Computed properties of Hf4BO3 (Pm-3m)

Hf4BO3 was derived from Hf4BN3 (Pm-3m; itself a constructed crystal) by replacing N by O.

How was it computed?
r2SCAN: meta-GGA DFT (VASP), gave the structure
HSE06: hybrid DFT (VASP), at the r2SCAN geometry
PBEsol: plane-wave DFT (VASP), relaxed for itself

Computing times, on virtual CPUs of a shared AMD EPYC server
Method | k-points | One run
r2SCAN (VASP) | 9×9×9 | not given
r2SCAN (GPAW) | 9×9×9 | 8 min on 8 CPUs
PBEsol (VASP) | 9×9×9 | not given
revTPSS (VASP) | 9×9×9 | not given
HSE06 (VASP) | 8×8×8 | not given
RPA@r2SCAN (VASP) | n/a | not given
One run is the wall time to compute the 8-atom cell from scratch, at fixed geometry with those k-points, plus any analysis of its bands, orbitals and charges, which differs between methods. HSE06 (VASP) takes its exact exchange from every second k-point along each axis. The RPA's time for a cell covers about twenty starts of its program, on the primitive cell and several k-meshes, which count as one run.

A machine-learned potential finds that this structure, once disturbed, distorts and gains at least 16 meV per atom. r2SCAN: This metal's shear constants change too much with the k-mesh or smearing to give. HSE06 tends to make a metal's bands too wide and its moments too large, so a GGA is often nearer to measurement. The density of states is a broadened average over interpolated bands, and can be 20% or more from the value at the Fermi level itself.

Where are the atoms?
The crystal is cubic (Pm-3m). Its primitive cell in JSON:
{"lattice_angstrom": [[4.5849, 0.0, 0.0], [0.0, 4.5849, 0.0], [0.0, 0.0, 4.5849]], "species": ["B", "O", "O", "O", "Hf", "Hf", "Hf", "Hf"], "fractional": [[0.5, 0.5, 0.5], [0.5, 0.0, 0.0], [0.0, 0.5, 0.0], [0.0, 0.0, 0.5], [0.0, 0.0, 0.0], [0.0, 0.5, 0.5], [0.5, 0.0, 0.5], [0.5, 0.5, 0.0]]}

What does the calculation predict?
Method | Formation energy (eV/atom) | Volume per atom (Å³) | Bulk modulus (GPa) | Density of states at E_F (states/eV per atom)
r2SCAN | −2.044 | 12.05 | 216 | 0.42
HSE06 | n/a | n/a | n/a | 0.33
PBEsol | −2.017 | 11.86 | 217 | 0.42

It has no band gap in r2SCAN, and the states at the Fermi level are mainly Hf d. It has none in HSE06 either.

What is known of its stability?
At 0 K, the machine-learned potential SevenNet-0 finds it unstable, with imaginary vibration at the zone centre (down to 161i cm⁻¹). The RPA's numerical error is about 5 meV per atom in a crystal with a clear gap and 15 in one without, or at times three times that, so it doesn't resolve smaller differences. In RPA@r2SCAN (VASP), at the r2SCAN geometry, this crystal's formation energy from the elements is −1.921 eV/atom.